Relaxed structures from a DFT study of the intrinsic stacking fault on (111) in a random zinc-blende ZnSe0.75Te0.25 alloy

They can include metastable forms and reference structures, such as a clean host or a free molecule. Learned potentials proposed many of the starting structures, and made any amorphous part.

The alloy (54 Se, 18 Te and 72 Zn atoms), relaxed in r2SCAN:
144
Lattice="12.259 -7.0777 0 0 14.1555 0 2.0432 1.1796 20.0438" pbc="T T T"
Zn 6.156 1.161 0.246
Zn 2.193 1.296 0.315
Zn 4.106 4.703 0.288
Zn 8.301 -2.281 0.423
Zn 10.235 1.133 0.449
Zn 2.001 8.248 0.417
Zn 3.947 11.865 0.418
Zn 10.24 -5.771 0.474
Zn 8.178 4.562 0.493
Zn 12.2 4.602 0.455
Zn 0.063 4.76 0.459
Zn 5.972 8.189 0.504
Se 8.244 -2.363 2.875
Se 12.224 -2.306 2.939
Te 2.027 1.189 2.914
Te 6.197 1.165 2.863
Se 10.249 1.163 2.935
Se 12.197 4.649 2.911
Te 4.082 4.779 2.903
Se 1.993 8.273 2.904
Se 10.211 8.267 2.934
Se 4.055 11.716 2.874
Se 8.232 4.711 2.968
Se 6.107 8.27 2.955
Zn 6.138 -1.328 3.625
Zn 8.173 9.453 3.623
Zn 2.005 12.83 3.64
Zn 4.036 9.389 3.727
Zn 12.154 -4.628 3.791
Zn 10.205 -1.158 3.785
Zn 12.247 2.34 3.774
Zn 8.302 2.394 3.832
Zn 6.243 5.944 3.783
Zn 10.243 5.914 3.76
Zn 1.938 5.976 3.822
Zn 4.127 2.371 3.892
Te 6.153 -1.17 6.243
Se 6.122 5.847 6.246
Se 4 9.336 6.203
Te 8.194 9.425 6.242
Te 1.991 12.944 6.239
Se 12.265 -4.648 6.261
Se 10.28 -1.139 6.267
Se 12.238 2.319 6.261
Se 4.118 2.443 6.333
Se 8.215 2.391 6.303
Se 2.03 5.907 6.306
Se 10.21 5.869 6.257
Zn 2.059 1.292 7.019
Zn 6.013 8.175 7
Zn 12.267 -2.328 7.133
Zn 10.228 1.182 7.107
Zn 6.142 1.298 7.143
Zn 12.146 4.619 7.145
Zn 8.163 4.746 7.079
Zn 4.078 4.766 7.135
Zn 1.987 8.236 7.132
Zn 10.342 8.195 7.101
Zn 4.083 11.626 7.074
Zn 8.312 -2.283 7.184
Se 8.152 4.705 9.548
Se 8.262 -2.286 9.642
Se 12.247 -2.309 9.614
Te 2.046 1.206 9.634
Se 6.176 1.229 9.613
Se 10.238 1.185 9.583
Se 4.076 4.722 9.632
Se 12.188 4.652 9.62
Se 1.959 8.215 9.62
Te 6.096 8.205 9.608
Se 10.265 8.256 9.563
Te 4.099 11.754 9.673
Zn 8.226 2.377 10.331
Zn 10.166 5.89 10.32
Zn 8.267 9.486 10.308
Zn 12.184 -4.621 10.455
Zn 6.247 -1.099 10.468
Zn 10.264 -1.116 10.464
Zn 12.225 2.337 10.481
Zn 4.194 2.414 10.513
Zn 6.133 5.765 10.511
Zn 2.036 5.883 10.456
Zn 1.914 12.902 10.509
Zn 3.938 9.317 10.567
Se 12.327 -4.654 12.908
Se 6.126 -1.138 12.932
Se 10.276 -1.133 12.934
Te 8.168 2.348 12.949
Se 2.044 5.91 12.936
Te 10.211 5.888 12.923
Te 8.169 9.461 12.914
Se 12.313 2.323 12.967
Se 4.08 2.372 12.983
Se 6.036 5.863 12.988
Se 3.985 9.403 13.007
Se 2.076 12.952 12.971
Zn 10.341 -3.462 13.702
Zn 12.358 7.16 13.67
Zn 5.982 10.68 13.656
Zn 8.195 -0.115 13.813
Zn 4.097 0.014 13.754
Zn 12.3 -0.003 13.804
Zn 2.071 3.586 13.75
Zn 8.035 7.013 13.848
Zn 4.044 7.072 13.815
Zn 2.01 10.627 13.845
Zn 10.341 3.458 13.875
Zn 6.038 3.568 13.875
Se 4.106 0.018 16.236
Se 2.108 3.601 16.232
Te 10.278 -3.486 16.295
Se 12.309 0.019 16.287
Se 8.192 0.07 16.271
Se 6.12 3.539 16.33
Se 10.221 3.481 16.333
Se 8.075 6.999 16.307
Te 12.272 7.035 16.266
Se 4.053 7.059 16.289
Se 2.007 10.585 16.326
Te 6.044 10.637 16.27
Zn 2.139 1.275 17.015
Zn 8.15 -2.222 17.084
Zn 10.264 1.143 17.112
Zn 6.125 1.177 17.07
Zn 4.104 4.737 17.098
Zn 8.186 4.668 17.104
Zn 10.079 8.187 17.082
Zn 2.06 8.255 17.145
Zn 12.423 -2.289 17.187
Zn 12.239 4.582 17.196
Zn 6.077 8.173 17.155
Zn 3.935 11.878 17.181
Se 6.155 1.188 19.541
Te 2.095 1.183 19.616
Se 10.274 1.189 19.581
Se 8.185 4.693 19.569
Se 4.096 4.784 19.561
Se 6.046 8.238 19.62
Se 2.043 8.254 19.631
Te 8.16 -2.318 19.679
Se 12.356 -2.281 19.658
Se 12.239 4.62 19.668
Te 10.181 8.213 19.692
Se 4.02 11.78 19.651

The alloy (54 Se, 18 Te and 72 Zn atoms), relaxed in r2SCAN:
144
Lattice="12.259 -7.0777 0 0 14.1555 0 -2.0432 1.1796 20.0441" pbc="T T T"
Zn 6.153 1.157 0.259
Zn 2.192 1.295 0.31
Zn 4.113 4.697 0.3
Zn 8.297 -2.277 0.427
Zn 10.227 1.128 0.436
Zn 0.055 4.758 0.449
Zn 2.008 8.251 0.422
Zn 3.947 11.864 0.421
Zn 10.238 -5.763 0.472
Zn 8.17 4.56 0.485
Zn 12.205 4.607 0.454
Zn 5.968 8.186 0.506
Se 10.213 -5.877 2.93
Se 8.241 -2.359 2.88
Te 2.031 1.188 2.91
Te 6.194 1.161 2.878
Se 10.236 1.15 2.918
Se -0.049 4.763 2.926
Te 4.103 4.77 2.918
Se 2.013 8.281 2.908
Se -0.044 11.737 2.908
Se 4.06 11.717 2.88
Se 8.217 4.709 2.957
Se 6.105 8.267 2.957
Zn 8.164 -4.7 3.613
Zn 6.136 -1.332 3.647
Zn 10.232 5.91 3.706
Zn -0.026 9.41 3.723
Zn 2.027 12.842 3.663
Zn 10.204 -1.162 3.801
Zn -0.089 2.447 3.795
Zn 8.304 2.397 3.829
Zn 1.932 5.962 3.769
Zn 6.25 5.958 3.824
Zn 4.06 9.404 3.761
Zn 4.119 2.359 3.918
Te 8.195 -4.725 6.23
Se 2.006 5.884 6.236
Se 10.186 5.86 6.187
Se -0.06 9.378 6.194
Se 4.04 9.376 6.245
Te 6.153 -1.173 6.268
Se 10.279 -1.148 6.292
Se 0.03 2.419 6.27
Se 8.219 2.398 6.303
Se 6.138 5.878 6.299
Te 2.016 12.958 6.271
Se 4.106 2.423 6.36
Zn 1.976 8.231 6.973
Zn 10.346 8.171 7.015
Zn -0.134 11.689 7.016
Zn 10.21 1.174 7.135
Zn 2.049 1.288 7.14
Zn 6.162 1.303 7.139
Zn 8.187 4.736 7.116
Zn 4.055 4.777 7.066
Zn 6.049 8.209 7.103
Zn 8.31 -2.298 7.204
Zn 0.009 4.735 7.151
Zn 4.092 11.665 7.196
Se 4.061 4.717 9.541
Te 10.237 -5.902 9.628
Se 10.139 1.132 9.622
Se 2.085 1.224 9.612
Se 6.159 1.21 9.608
Se -0.004 4.707 9.641
Se 8.127 4.684 9.598
Te 2.012 8.212 9.587
Se 6.135 8.269 9.565
Te -0.022 11.76 9.631
Se 4.15 -2.318 9.651
Se 8.188 -2.303 9.663
Zn 4.13 2.389 10.33
Zn 6.084 5.897 10.301
Zn 8.101 -4.64 10.422
Zn 2.133 -1.113 10.449
Zn 6.165 -1.117 10.438
Zn 4.157 9.479 10.362
Zn 10.233 -1.19 10.486
Zn 0.109 2.401 10.524
Zn 8.156 2.362 10.471
Zn 2.047 5.774 10.505
Zn -0.145 9.329 10.547
Zn 10.091 5.823 10.555
Se 8.242 -4.662 12.887
Se 2.03 -1.143 12.919
Se 6.182 -1.134 12.918
Te 4.076 2.35 12.948
Te 6.127 5.885 12.91
Se 10.222 -1.163 12.955
Se 8.23 2.329 12.961
Se -0.009 2.37 12.991
Se 1.949 5.867 12.984
Se 10.249 5.871 12.999
Se -0.099 9.407 12.993
Te 4.077 9.457 12.951
Zn 6.265 -3.462 13.692
Zn 10.238 -3.495 13.749
Zn 8.265 7.16 13.674
Zn 1.888 10.684 13.665
Zn 4.101 -0.119 13.801
Zn 0.014 0.013 13.762
Zn 8.206 0 13.794
Zn -0.036 7.081 13.82
Zn 6.254 3.458 13.869
Zn 10.186 3.541 13.853
Zn 1.948 3.572 13.875
Zn 3.952 7.001 13.853
Se 10.281 -3.476 16.231
Se 0.023 0.018 16.242
Te 6.196 -3.486 16.287
Se 8.223 0.022 16.28
Se 4.105 0.067 16.262
Se 2.034 3.539 16.33
Se 6.138 3.481 16.328
Se 10.183 3.506 16.332
Se 3.993 6.993 16.312
Te 8.185 7.036 16.269
Se -0.029 7.061 16.293
Te 1.958 10.637 16.278
Zn 10.312 -5.801 17.014
Zn 4.068 -2.223 17.083
Zn 6.175 1.142 17.104
Zn 2.043 1.176 17.071
Zn 10.234 1.176 17.147
Zn 0.02 4.738 17.101
Zn 4.102 4.662 17.104
Zn 5.994 8.19 17.084
Zn 8.335 -2.285 17.18
Zn 8.154 4.581 17.198
Zn 1.996 8.17 17.159
Zn -0.15 11.878 17.186
Se 2.069 1.186 19.544
Se 8.261 -2.277 19.65
Te -1.995 1.187 19.613
Se 6.179 1.188 19.574
Se 10.219 1.178 19.633
Se 4.097 4.685 19.568
Se 0.011 4.786 19.565
Se 1.96 8.231 19.624
Te 4.073 -2.321 19.681
Se 8.153 4.622 19.671
Te 6.093 8.216 19.693
Se -0.065 11.781 19.653

The alloy (54 Se, 18 Te and 72 Zn atoms), relaxed in r2SCAN:
144
Lattice="12.259 -7.0777 0 0 14.1555 0 0 -2.3592 20.0448" pbc="T T T"
Zn 6.157 1.154 0.253
Zn 2.185 1.294 0.304
Zn 4.115 4.695 0.297
Zn 3.945 -2.29 0.422
Zn 8.297 -2.283 0.432
Zn 10.23 1.126 0.435
Zn 2.009 8.251 0.414
Zn 10.24 -5.763 0.475
Zn 8.174 4.558 0.491
Zn 12.203 4.607 0.461
Zn 0.057 4.749 0.451
Zn 5.97 8.189 0.5
Se 10.215 -5.873 2.936
Se 4.056 -2.438 2.88
Se 8.239 -2.367 2.887
Se 12.209 -2.329 2.929
Te 2.012 1.186 2.903
Te 6.2 1.154 2.871
Se 10.238 1.155 2.917
Se 12.211 4.664 2.917
Te 4.101 4.773 2.912
Se 2.013 8.286 2.898
Se 8.227 4.713 2.965
Se 6.109 8.277 2.952
Zn 8.171 -4.707 3.635
Zn 2.027 -1.312 3.666
Zn 6.133 -1.337 3.65
Zn 12.237 2.334 3.724
Zn 10.238 5.927 3.731
Zn 12.162 -4.64 3.833
Zn 10.205 -1.161 3.784
Zn 8.303 2.398 3.833
Zn 1.923 5.969 3.755
Zn 6.254 5.968 3.805
Zn 4.061 9.401 3.757
Zn 4.111 2.345 3.876
Se 12.212 2.306 6.196
Se 1.988 5.897 6.218
Se 10.201 5.898 6.217
Se 4.047 9.366 6.242
Te 8.204 -4.742 6.259
Te 2.023 -1.195 6.272
Te 6.148 -1.187 6.271
Se 10.28 -1.145 6.268
Se 0.02 2.401 6.32
Se 4.083 2.406 6.311
Se 8.212 2.399 6.306
Se 6.137 5.898 6.271
Zn 12.132 4.616 7.014
Zn 4.052 4.767 6.963
Zn 1.989 8.235 6.992
Zn 10.223 1.173 7.115
Zn 6.127 1.305 7.107
Zn 0.001 4.737 7.141
Zn 8.187 4.759 7.077
Zn 6.044 8.214 7.137
Zn 10.336 -5.966 7.155
Zn 4.079 -2.514 7.198
Zn 8.323 -2.301 7.181
Zn 2.059 1.279 7.177
Se 8.194 4.745 9.545
Se 10.227 -5.866 9.629
Se 12.187 -2.4 9.625
Se 8.225 -2.341 9.636
Se 10.17 1.134 9.597
Se 6.116 1.178 9.57
Te 4.06 4.687 9.583
Te 12.229 4.712 9.628
Te 2.039 8.247 9.613
Se 6.174 8.319 9.61
Se 4.133 -2.358 9.65
Se 2.041 1.179 9.661
Zn 6.182 -1.164 10.327
Zn 8.141 2.372 10.299
Zn 6.208 5.961 10.33
Zn 8.208 -4.678 10.422
Zn 2.133 -1.153 10.49
Zn 10.211 -1.178 10.494
Zn 4.096 2.248 10.511
Zn 0.001 2.346 10.474
Zn 12.133 2.28 10.546
Zn 1.905 5.811 10.531
Zn 10.128 5.983 10.463
Zn 4.184 9.485 10.504
Se 8.226 -4.682 12.908
Te 6.121 -1.191 12.948
Se 0 2.375 12.947
Te 8.176 2.351 12.908
Te 6.126 5.922 12.928
Se 10.281 5.957 12.914
Se 2.03 -1.173 12.97
Se 10.277 -1.209 12.976
Se 3.994 2.333 12.987
Se 1.944 5.873 12.982
Se 0.038 9.405 12.993
Se 4.077 9.464 12.955
Zn 0.027 0.045 13.749
Zn 10.315 3.617 13.677
Zn 3.936 7.129 13.673
Zn 8.299 7.155 13.705
Zn 6.154 -3.658 13.805
Zn 10.246 -3.544 13.793
Zn 2.002 3.546 13.809
Zn 6 3.47 13.847
Zn 2.055 10.633 13.763
Zn 8.296 -0.077 13.87
Zn 3.986 0.03 13.863
Zn 12.235 0.004 13.858
Se 0.066 0.065 16.231
Se 2.064 10.639 16.243
Se 6.149 -3.468 16.265
Se 10.265 -3.517 16.28
Se 8.18 -0.055 16.33
Se 4.076 0.002 16.322
Se 12.227 -0.032 16.336
Se 2.012 3.525 16.285
Se 6.037 3.459 16.307
Te 10.228 3.497 16.271
Te 4.001 7.096 16.283
Te 8.234 7.133 16.296
Zn 0.094 11.896 17.014
Zn 4.085 -2.358 17.07
Zn 8.22 -2.396 17.107
Zn 6.144 1.126 17.101
Zn 2.064 1.202 17.096
Zn 0.018 4.714 17.148
Zn 8.037 4.651 17.087
Zn 6.108 8.399 17.086
Zn 10.378 -5.823 17.18
Zn 10.197 1.044 17.201
Zn 4.038 4.629 17.159
Zn 1.893 8.343 17.186
Se 4.11 -2.352 19.543
Se 8.226 -2.357 19.576
Se 6.144 1.145 19.567
Se 2.057 1.246 19.56
Se 0.004 4.71 19.634
Se 4.005 4.691 19.622
Te 0.045 11.8 19.612
Se 10.305 -5.819 19.651
Se 10.198 1.081 19.673
Te 8.138 4.674 19.697
Se 1.976 8.243 19.654
Te 6.115 8.299 19.682

The alloy (54 Se, 18 Te and 72 Zn atoms), relaxed in r2SCAN:
144
Lattice="12.259 -7.0777 0 0 14.1555 0 -2.0432 1.1796 20.044" pbc="T T T"
Zn 6.151 1.158 0.272
Zn 2.193 1.305 0.31
Zn 4.109 4.697 0.312
Zn 8.292 -2.287 0.449
Zn 10.233 1.128 0.44
Zn 0.055 4.761 0.44
Zn 2.007 8.254 0.415
Zn 3.952 11.868 0.401
Zn 10.234 -5.77 0.481
Zn 8.179 4.555 0.475
Zn 12.203 4.603 0.464
Zn 5.977 8.185 0.498
Se 10.201 -5.885 2.943
Se 8.23 -2.369 2.905
Te 2.017 1.214 2.908
Te 6.182 1.169 2.893
Se 10.249 1.157 2.922
Se 8.236 4.697 2.945
Se -0.058 4.774 2.913
Te 4.092 4.776 2.93
Se 2.008 8.289 2.901
Se 6.113 8.261 2.95
Se -0.049 11.734 2.921
Se 4.058 11.727 2.858
Zn 6.123 -1.325 3.646
Zn 8.16 9.44 3.645
Zn 2.024 12.86 3.623
Zn 10.232 5.907 3.734
Zn 4.064 9.408 3.719
Zn 10.197 -1.154 3.789
Zn 8.311 2.387 3.819
Zn -0.117 2.465 3.786
Zn 6.273 5.941 3.785
Zn 1.915 5.976 3.763
Zn -0.015 9.412 3.754
Zn 4.104 2.366 3.932
Se 10.195 5.849 6.218
Se 1.987 5.91 6.225
Se 6.168 5.851 6.241
Se -0.043 9.386 6.231
Se 4.055 9.378 6.186
Te 2.006 12.978 6.214
Te 6.146 -1.174 6.264
Se 10.264 -1.138 6.269
Se -0.015 2.448 6.251
Se 8.234 2.377 6.284
Te 8.19 9.406 6.269
Se 4.081 2.44 6.373
Zn 4.081 7.02 6.899
Zn -0.139 0.093 6.99
Zn 2.008 10.486 6.999
Zn 8.293 0.055 7.141
Zn 6.185 3.527 7.077
Zn 10.251 3.539 7.115
Zn 2.01 3.595 7.105
Zn 8.192 6.94 7.138
Zn 0.008 7.087 7.127
Zn 10.288 -3.438 7.158
Zn 4.069 0.116 7.171
Zn 6.014 10.536 7.171
Se 6.185 3.463 9.546
Te 4.085 7.003 9.51
Se 6.195 -3.514 9.627
Se 10.219 -3.469 9.629
Se 4.145 0.041 9.631
Se 8.195 0.01 9.621
Te -0.039 0.07 9.609
Se 10.169 3.503 9.605
Se 2.016 3.568 9.593
Se 8.205 7.043 9.607
Se -0.059 7.054 9.616
Te 2.021 10.603 9.605
Zn 4.09 2.411 10.339
Zn 6.224 5.778 10.336
Zn 8.222 -4.733 10.387
Zn 6.167 -1.15 10.431
Zn 4.213 9.437 10.394
Zn 10.184 -1.157 10.476
Zn 2.136 -1.085 10.487
Zn 8.172 2.326 10.467
Zn -0.018 2.512 10.518
Zn 10.159 5.809 10.494
Zn 1.932 5.869 10.492
Zn -0.123 9.368 10.489
Se 8.279 -4.691 12.864
Se 6.182 -1.154 12.916
Te 6.147 5.86 12.944
Se 10.205 -1.159 12.957
Se 2.032 -1.147 12.953
Se 8.223 2.318 12.964
Se -0.03 2.39 12.99
Te 4.064 2.355 12.958
Se 1.922 5.895 12.976
Se 10.274 5.861 12.958
Se -0.1 9.419 12.954
Te 4.085 9.44 12.979
Zn 6.294 -3.49 13.673
Zn 8.295 7.138 13.672
Zn 1.887 10.673 13.677
Zn 10.23 -3.485 13.772
Zn 4.108 -0.12 13.807
Zn 0.012 0.025 13.761
Zn 8.194 -0.006 13.805
Zn 10.186 3.539 13.832
Zn -0.059 7.103 13.815
Zn 6.253 3.44 13.898
Zn 1.933 3.592 13.86
Zn 3.952 6.982 13.854
Se 10.274 -3.47 16.248
Se 0.019 0.027 16.242
Te 6.206 -3.492 16.273
Se 8.215 0.021 16.291
Se 4.107 0.068 16.268
Se 2.028 3.547 16.318
Se 10.184 3.508 16.313
Se 3.991 6.985 16.314
Te 8.197 7.034 16.267
Se -0.036 7.072 16.287
Te 1.954 10.634 16.287
Se 6.134 3.472 16.351
Zn 10.312 -5.797 17.029
Zn 4.076 -2.229 17.07
Zn 6.172 1.135 17.13
Zn 2.043 1.184 17.065
Zn 10.229 1.182 17.142
Zn 0.018 4.747 17.095
Zn 4.096 4.658 17.113
Zn 5.998 8.184 17.072
Zn 8.327 -2.284 17.195
Zn 8.159 4.579 17.192
Zn 1.995 8.165 17.163
Zn -0.155 11.883 17.181
Se 2.069 1.194 19.538
Te -1.992 1.186 19.628
Se 6.178 1.182 19.599
Se 10.219 1.18 19.626
Se 4.095 4.684 19.576
Se 0.012 4.793 19.558
Se 1.962 8.23 19.628
Se -0.067 11.784 19.649
Te 4.079 -2.324 19.67
Se 8.256 -2.282 19.663
Se 8.161 4.618 19.664
Te 6.098 8.21 19.683

The alloy (54 Se, 18 Te and 72 Zn atoms), relaxed in r2SCAN:
144
Lattice="12.259 -7.0777 0 0 14.1555 0 0 -2.3592 20.0443" pbc="T T T"
Zn 6.149 1.158 0.274
Zn 2.188 1.305 0.306
Zn 4.107 4.697 0.313
Zn 3.948 -2.284 0.398
Zn 8.291 -2.284 0.447
Zn 10.234 1.13 0.444
Zn 0.057 4.76 0.434
Zn 2.004 8.252 0.417
Zn 10.235 -5.765 0.482
Zn 8.177 4.556 0.477
Zn 12.203 4.605 0.462
Zn 5.977 8.187 0.503
Se 10.205 -5.882 2.943
Se 4.054 -2.432 2.854
Se 8.228 -2.368 2.904
Se 12.212 -2.306 2.909
Te 2.012 1.206 2.905
Te 6.184 1.163 2.894
Se 10.25 1.158 2.925
Se 8.234 4.7 2.947
Se 12.209 4.655 2.92
Te 4.093 4.774 2.931
Se 2.009 8.282 2.903
Se 6.114 8.26 2.953
Zn 8.162 -4.713 3.643
Zn 2.024 -1.301 3.627
Zn 6.115 -1.331 3.652
Zn 10.232 5.91 3.731
Zn 4.062 9.405 3.714
Zn 12.145 -4.61 3.792
Zn 10.205 -1.16 3.774
Zn 12.249 2.334 3.754
Zn 8.31 2.391 3.821
Zn 6.269 5.942 3.793
Zn 1.921 5.972 3.779
Zn 4.1 2.36 3.918
Te 2.008 -1.181 6.22
Se 10.278 -1.149 6.249
Se 12.233 2.311 6.232
Se 1.997 5.908 6.245
Se 10.196 5.857 6.212
Se 4.052 9.377 6.181
Te 8.188 -4.743 6.266
Se 12.247 -4.624 6.259
Te 6.126 -1.181 6.27
Se 8.229 2.388 6.283
Se 6.158 5.859 6.25
Se 4.07 2.439 6.356
Zn 4.08 7.038 6.934
Zn 12.125 -6.982 6.985
Zn 2.023 10.487 7.02
Zn 8.301 0.042 7.081
Zn 6.158 3.529 7.068
Zn 10.267 3.544 7.096
Zn 2.018 3.589 7.126
Zn 8.19 6.947 7.131
Zn 0.008 7.088 7.121
Zn 6.004 -3.637 7.177
Zn 10.284 -3.441 7.167
Zn 4.055 0.133 7.186
Se 8.212 -0.023 9.545
Se 6.131 3.467 9.535
Te 12.24 -7.004 9.602
Se 6.174 -3.546 9.632
Se 10.206 -3.477 9.642
Se 12.191 -0.023 9.608
Se 4.129 0.069 9.649
Se 10.198 3.503 9.578
Se 2.028 3.56 9.619
Te 4.088 7.046 9.554
Se 8.205 7.052 9.599
Te 2.055 10.611 9.633
Zn 6.169 -1.162 10.325
Zn 8.156 2.309 10.296
Zn 6.232 5.779 10.324
Zn 8.207 -4.73 10.423
Zn 12.236 -4.564 10.516
Zn 10.183 -1.164 10.485
Zn 2.138 -1.083 10.526
Zn 12.173 2.288 10.487
Zn 4.075 2.405 10.465
Zn 10.165 5.82 10.451
Zn 1.926 5.872 10.468
Zn 4.21 9.465 10.546
Se 8.232 -4.705 12.912
Te 6.119 -1.204 12.949
Te 8.17 2.33 12.914
Se 1.944 5.893 12.939
Te 6.124 5.886 12.926
Se 10.303 5.913 12.908
Se 12.256 -4.675 12.984
Se 2.029 -1.16 12.997
Se 10.262 -1.211 12.974
Se 3.984 2.372 12.958
Se 0.047 9.408 12.954
Se 4.084 9.456 12.992
Zn 10.32 3.583 13.685
Zn 3.94 7.113 13.679
Zn 8.311 7.118 13.679
Zn 6.166 -3.67 13.819
Zn 10.233 -3.538 13.812
Zn 12.231 0.009 13.829
Zn 0.02 0.054 13.753
Zn 3.994 0.059 13.84
Zn 2.005 3.58 13.812
Zn 2.052 10.634 13.771
Zn 8.288 -0.087 13.888
Zn 5.999 3.454 13.868
Se 0.059 0.067 16.237
Se 2.061 10.639 16.248
Se 6.153 -3.472 16.276
Se 10.255 -3.517 16.296
Se 8.176 -0.063 16.344
Se 4.077 0.011 16.304
Se 12.229 -0.032 16.311
Se 6.036 3.448 16.321
Se 2.015 3.534 16.285
Te 10.235 3.485 16.275
Te 4.003 7.085 16.287
Te 8.238 7.121 16.276
Zn 0.092 11.897 17.022
Zn 4.085 -2.351 17.06
Zn 8.215 -2.398 17.133
Zn 6.139 1.118 17.114
Zn 2.064 1.206 17.085
Zn 8.041 4.645 17.081
Zn 0.016 4.719 17.138
Zn 6.115 8.388 17.079
Zn 10.369 -5.827 17.187
Zn 10.202 1.033 17.197
Zn 4.04 4.624 17.173
Zn 1.891 8.337 17.179
Se 4.109 -2.341 19.535
Se 8.221 -2.353 19.601
Se 6.136 1.145 19.578
Se 2.057 1.253 19.551
Se 0.002 4.72 19.623
Se 4.005 4.692 19.635
Se 1.975 8.243 19.648
Te 0.046 11.804 19.622
Se 10.299 -5.818 19.658
Se 10.202 1.079 19.668
Te 8.141 4.674 19.689
Te 6.119 8.295 19.676

The alloy (54 Se, 18 Te and 72 Zn atoms), relaxed in r2SCAN:
144
Lattice="12.259 -7.0777 0 0 14.1555 0 2.0432 1.1796 20.0445" pbc="T T T"
Zn 6.149 1.159 0.274
Zn 2.189 1.303 0.311
Zn 4.105 4.696 0.312
Zn 10.232 1.132 0.435
Zn 0.056 4.764 0.436
Zn 2.006 8.252 0.412
Zn 3.947 11.865 0.403
Zn 10.235 -5.768 0.486
Zn 8.295 -2.285 0.457
Zn 8.177 4.552 0.472
Zn 12.205 4.603 0.461
Zn 5.976 8.182 0.498
Se 8.232 -2.366 2.912
Se 12.212 -2.298 2.913
Te 2.019 1.209 2.911
Te 6.184 1.165 2.893
Se 10.247 1.165 2.919
Se 8.235 4.698 2.942
Se 12.214 4.658 2.918
Te 4.088 4.77 2.928
Se 2.013 8.282 2.897
Se 10.204 8.277 2.946
Se 4.057 11.719 2.859
Se 6.114 8.258 2.95
Zn 6.118 -1.329 3.648
Zn 8.159 9.443 3.65
Zn 2.029 12.856 3.631
Zn 12.252 2.334 3.741
Zn 10.233 5.91 3.724
Zn 4.064 9.4 3.721
Zn 12.149 -4.607 3.785
Zn 10.206 -1.148 3.779
Zn 8.304 2.392 3.826
Zn 6.265 5.936 3.777
Zn 1.924 5.978 3.783
Zn 4.107 2.361 3.933
Se 12.257 -4.624 6.249
Se 12.234 2.304 6.215
Se 6.141 5.845 6.233
Se 10.192 5.853 6.203
Se 4.048 9.368 6.191
Te 2.017 12.972 6.224
Te 6.128 -1.177 6.265
Se 10.274 -1.133 6.254
Se 8.212 2.384 6.291
Se 2.003 5.915 6.251
Te 8.176 9.41 6.273
Se 4.084 2.437 6.374
Zn 4.091 7.031 6.958
Zn 12.127 7.17 6.97
Zn 2.015 10.48 7.017
Zn 10.291 -3.436 7.134
Zn 8.289 0.042 7.107
Zn 12.273 0.012 7.129
Zn 6.16 3.544 7.114
Zn 10.264 3.527 7.064
Zn 2.029 3.595 7.12
Zn 8.163 6.925 7.098
Zn 4.066 0.128 7.201
Zn 5.987 10.536 7.181
Se 10.201 3.468 9.538
Se 10.212 -3.471 9.598
Se 8.187 -0.017 9.578
Se 12.209 -0.016 9.618
Se 6.144 3.509 9.595
Se 2.051 3.576 9.608
Te 4.11 7.037 9.588
Se 8.151 7.014 9.559
Te 12.229 7.136 9.583
Te 2.034 10.598 9.63
Se 6.14 10.636 9.636
Se 4.143 0.074 9.668
Zn 8.169 2.324 10.324
Zn 8.196 9.396 10.278
Zn 12.254 -4.562 10.447
Zn 6.16 -1.156 10.422
Zn 10.187 -1.153 10.45
Zn 10.119 5.787 10.351
Zn 12.155 2.292 10.522
Zn 4.091 2.416 10.473
Zn 6.217 5.8 10.501
Zn 1.942 5.881 10.493
Zn 2.145 13.062 10.496
Zn 4.186 9.459 10.551
Se 12.354 -4.65 12.904
Se 6.111 -1.156 12.907
Se 10.255 -1.151 12.927
Te 8.156 2.333 12.948
Te 8.164 9.425 12.894
Se 12.295 2.311 13.001
Se 4.055 2.382 12.959
Se 2.023 5.919 12.97
Se 6.049 5.877 12.981
Te 10.215 5.852 12.954
Se 4.032 9.431 12.996
Se 2.124 12.977 12.961
Zn 12.374 7.153 13.644
Zn 10.339 -3.488 13.673
Zn 6.016 10.683 13.695
Zn 8.175 -0.133 13.803
Zn 4.119 0.033 13.772
Zn 12.271 -0.015 13.829
Zn 2.07 3.597 13.785
Zn 6.026 3.571 13.846
Zn 4.051 7.09 13.791
Zn 2.027 10.633 13.804
Zn 10.323 3.433 13.917
Zn 8.046 6.996 13.876
Se 4.117 0.027 16.247
Te 12.283 7.032 16.248
Te 10.28 -3.495 16.272
Se 12.3 0.016 16.307
Se 8.189 0.065 16.266
Se 6.116 3.542 16.309
Se 2.11 3.603 16.255
Se 8.081 6.995 16.326
Se 4.057 7.068 16.273
Se 2.015 10.589 16.296
Te 6.06 10.639 16.296
Se 10.216 3.472 16.364
Zn 2.14 1.272 17.023
Zn 8.169 -2.221 17.093
Zn 10.253 1.132 17.133
Zn 6.134 1.186 17.075
Zn 4.112 4.747 17.095
Zn 8.176 4.661 17.112
Zn 10.094 8.184 17.079
Zn 2.063 8.262 17.131
Zn 12.412 -2.294 17.191
Zn 12.251 4.581 17.185
Zn 6.078 8.167 17.163
Zn 3.936 11.879 17.171
Se 6.153 1.193 19.545
Te 2.09 1.184 19.624
Se 10.262 1.181 19.602
Se 8.176 4.684 19.576
Se 4.098 4.79 19.558
Se 6.047 8.229 19.628
Se 2.045 8.26 19.618
Se 4.018 11.781 19.643
Te 8.166 -2.322 19.686
Se 12.342 -2.282 19.663
Se 12.248 4.62 19.658
Te 10.186 8.209 19.687
